Relaxed structures from a DFT study of Al (Fm-3m); in biaxial tension in (110)

They can include metastable forms, forms that only their symmetry keeps from distorting, and reference structures, such as a clean host or a free molecule. Many lattices were held, and may come from another functional.

The crystal (Al), relaxed in r2SCAN with its biaxial tensile strain held at 0.8% and its other strains free:
{"group": "Immm", "cell": {"a": 2.803, "b": 2.843, "c": 4.02}, "sites": [["Al", "2a", 0, 0, 0]]}

The crystal (Al), relaxed in r2SCAN with its biaxial tensile strain held at 2% and its other strains free:
{"group": "Immm", "cell": {"a": 2.778, "b": 2.876, "c": 4.068}, "sites": [["Al", "2a", 0, 0, 0]]}

The crystal (Al), relaxed in r2SCAN with its biaxial tensile strain held at 4% and its other strains free:
{"group": "Immm", "cell": {"a": 2.743, "b": 2.933, "c": 4.148}, "sites": [["Al", "2a", 0, 0, 0]]}

The crystal (Al), relaxed in r2SCAN with its biaxial tensile strain held at 6% and its other strains free:
{"group": "Immm", "cell": {"a": 2.714, "b": 2.989, "c": 4.227}, "sites": [["Al", "2a", 0, 0, 0]]}

The crystal (Al), relaxed in r2SCAN with its biaxial tensile strain held at 8% and its other strains free:
{"group": "Immm", "cell": {"a": 2.691, "b": 3.046, "c": 4.307}, "sites": [["Al", "2a", 0, 0, 0]]}

The crystal (Al), relaxed in r2SCAN with its biaxial tensile strain held at 10% and its other strains free:
{"group": "Immm", "cell": {"a": 2.67, "b": 3.102, "c": 4.387}, "sites": [["Al", "2a", 0, 0, 0]]}

The crystal (Al), relaxed in r2SCAN with its biaxial tensile strain held at 12% and its other strains free:
{"group": "Immm", "cell": {"a": 2.652, "b": 3.158, "c": 4.467}, "sites": [["Al", "2a", 0, 0, 0]]}

The crystal (Al), relaxed in r2SCAN with its biaxial tensile strain held at 14% and its other strains free:
{"group": "Immm", "cell": {"a": 2.636, "b": 3.215, "c": 4.546}, "sites": [["Al", "2a", 0, 0, 0]]}

The crystal (Al), relaxed in r2SCAN with its biaxial tensile strain held at 16% and its other strains free:
{"group": "Immm", "cell": {"a": 2.621, "b": 3.271, "c": 4.626}, "sites": [["Al", "2a", 0, 0, 0]]}

The crystal (Al), relaxed in r2SCAN with its biaxial tensile strain held at 20% and its other strains free:
{"group": "Immm", "cell": {"a": 2.593, "b": 3.384, "c": 4.786}, "sites": [["Al", "2a", 0, 0, 0]]}

The crystal (Al), relaxed in r2SCAN with its biaxial tensile strain held at 22% and its other strains free:
{"group": "Immm", "cell": {"a": 2.578, "b": 3.44, "c": 4.866}, "sites": [["Al", "2a", 0, 0, 0]]}

The crystal (Al), relaxed in r2SCAN with its biaxial tensile strain held at 18% and its other strains free:
{"group": "Immm", "cell": {"a": 2.606, "b": 3.328, "c": 4.706}, "sites": [["Al", "2a", 0, 0, 0]]}

The crystal (Al), relaxed in PBEsol with its biaxial tensile strain held at 0.8% and its other strains free:
{"group": "Immm", "cell": {"a": 2.82, "b": 2.862, "c": 4.048}, "sites": [["Al", "2a", 0, 0, 0]]}

The crystal (Al), relaxed in PBEsol with its biaxial tensile strain held at 2% and its other strains free:
{"group": "Immm", "cell": {"a": 2.793, "b": 2.896, "c": 4.096}, "sites": [["Al", "2a", 0, 0, 0]]}

The crystal (Al), relaxed in PBEsol with its biaxial tensile strain held at 4% and its other strains free:
{"group": "Immm", "cell": {"a": 2.756, "b": 2.953, "c": 4.176}, "sites": [["Al", "2a", 0, 0, 0]]}

The crystal (Al), relaxed in PBEsol with its biaxial tensile strain held at 6% and its other strains free:
{"group": "Immm", "cell": {"a": 2.725, "b": 3.01, "c": 4.257}, "sites": [["Al", "2a", 0, 0, 0]]}

The crystal (Al), relaxed in PBEsol with its biaxial tensile strain held at 8% and its other strains free:
{"group": "Immm", "cell": {"a": 2.7, "b": 3.067, "c": 4.337}, "sites": [["Al", "2a", 0, 0, 0]]}

The crystal (Al), relaxed in PBEsol with its biaxial tensile strain held at 10% and its other strains free:
{"group": "Immm", "cell": {"a": 2.679, "b": 3.124, "c": 4.417}, "sites": [["Al", "2a", 0, 0, 0]]}

The crystal (Al), relaxed in PBEsol with its biaxial tensile strain held at 12% and its other strains free:
{"group": "Immm", "cell": {"a": 2.661, "b": 3.18, "c": 4.498}, "sites": [["Al", "2a", 0, 0, 0]]}

The crystal (Al), relaxed in PBEsol with its biaxial tensile strain held at 14% and its other strains free:
{"group": "Immm", "cell": {"a": 2.646, "b": 3.237, "c": 4.578}, "sites": [["Al", "2a", 0, 0, 0]]}

The crystal (Al), relaxed in PBEsol with its biaxial tensile strain held at 16% and its other strains free:
{"group": "Immm", "cell": {"a": 2.632, "b": 3.294, "c": 4.658}, "sites": [["Al", "2a", 0, 0, 0]]}

The crystal (Al), relaxed in PBEsol with its biaxial tensile strain held at 18% and its other strains free:
{"group": "Immm", "cell": {"a": 2.617, "b": 3.351, "c": 4.739}, "sites": [["Al", "2a", 0, 0, 0]]}

The crystal (Al), relaxed in PBEsol with its biaxial tensile strain held at 20% and its other strains free:
{"group": "Immm", "cell": {"a": 2.605, "b": 3.408, "c": 4.819}, "sites": [["Al", "2a", 0, 0, 0]]}

The crystal (Al), relaxed in PBEsol with its biaxial tensile strain held at 24% and its other strains free:
{"group": "Immm", "cell": {"a": 2.58, "b": 3.521, "c": 4.98}, "sites": [["Al", "2a", 0, 0, 0]]}

The crystal (Al), relaxed in PBEsol with its biaxial tensile strain held at 26% and its other strains free:
{"group": "Immm", "cell": {"a": 2.57, "b": 3.578, "c": 5.06}, "sites": [["Al", "2a", 0, 0, 0]]}

The crystal (Al), relaxed in PBEsol with its biaxial tensile strain held at 28% and its other strains free:
{"group": "Immm", "cell": {"a": 2.559, "b": 3.635, "c": 5.14}, "sites": [["Al", "2a", 0, 0, 0]]}

The crystal (Al), relaxed in PBEsol with its biaxial tensile strain held at 22% and its other strains free:
{"group": "Immm", "cell": {"a": 2.592, "b": 3.464, "c": 4.899}, "sites": [["Al", "2a", 0, 0, 0]]}

The crystal (Al), relaxed in RPBE with its biaxial tensile strain held at 0.8% and its other strains free:
{"group": "Immm", "cell": {"a": 2.852, "b": 2.895, "c": 4.095}, "sites": [["Al", "2a", 0, 0, 0]]}

The crystal (Al), relaxed in RPBE with its biaxial tensile strain held at 2% and its other strains free:
{"group": "Immm", "cell": {"a": 2.824, "b": 2.93, "c": 4.143}, "sites": [["Al", "2a", 0, 0, 0]]}

The crystal (Al), relaxed in RPBE with its biaxial tensile strain held at 4% and its other strains free:
{"group": "Immm", "cell": {"a": 2.785, "b": 2.987, "c": 4.225}, "sites": [["Al", "2a", 0, 0, 0]]}

The crystal (Al), relaxed in RPBE with its biaxial tensile strain held at 6% and its other strains free:
{"group": "Immm", "cell": {"a": 2.753, "b": 3.045, "c": 4.306}, "sites": [["Al", "2a", 0, 0, 0]]}

The crystal (Al), relaxed in RPBE with its biaxial tensile strain held at 8% and its other strains free:
{"group": "Immm", "cell": {"a": 2.728, "b": 3.102, "c": 4.387}, "sites": [["Al", "2a", 0, 0, 0]]}

The crystal (Al), relaxed in RPBE with its biaxial tensile strain held at 10% and its other strains free:
{"group": "Immm", "cell": {"a": 2.706, "b": 3.16, "c": 4.468}, "sites": [["Al", "2a", 0, 0, 0]]}

The crystal (Al), relaxed in RPBE with its biaxial tensile strain held at 12% and its other strains free:
{"group": "Immm", "cell": {"a": 2.687, "b": 3.217, "c": 4.55}, "sites": [["Al", "2a", 0, 0, 0]]}

The crystal (Al), relaxed in RPBE with its biaxial tensile strain held at 14% and its other strains free:
{"group": "Immm", "cell": {"a": 2.671, "b": 3.274, "c": 4.631}, "sites": [["Al", "2a", 0, 0, 0]]}

The crystal (Al), relaxed in RPBE with its biaxial tensile strain held at 16% and its other strains free:
{"group": "Immm", "cell": {"a": 2.657, "b": 3.332, "c": 4.712}, "sites": [["Al", "2a", 0, 0, 0]]}

The crystal (Al), relaxed in RPBE with its biaxial tensile strain held at 18% and its other strains free:
{"group": "Immm", "cell": {"a": 2.642, "b": 3.389, "c": 4.793}, "sites": [["Al", "2a", 0, 0, 0]]}

The crystal (Al), relaxed in RPBE with its biaxial tensile strain held at 22% and its other strains free:
{"group": "Immm", "cell": {"a": 2.616, "b": 3.504, "c": 4.956}, "sites": [["Al", "2a", 0, 0, 0]]}

The crystal (Al), relaxed in RPBE with its biaxial tensile strain held at 24% and its other strains free:
{"group": "Immm", "cell": {"a": 2.604, "b": 3.562, "c": 5.037}, "sites": [["Al", "2a", 0, 0, 0]]}

The crystal (Al), relaxed in RPBE with its biaxial tensile strain held at 26% and its other strains free:
{"group": "Immm", "cell": {"a": 2.593, "b": 3.619, "c": 5.118}, "sites": [["Al", "2a", 0, 0, 0]]}

The crystal (Al), relaxed in RPBE with its biaxial tensile strain held at 20% and its other strains free:
{"group": "Immm", "cell": {"a": 2.629, "b": 3.447, "c": 4.875}, "sites": [["Al", "2a", 0, 0, 0]]}
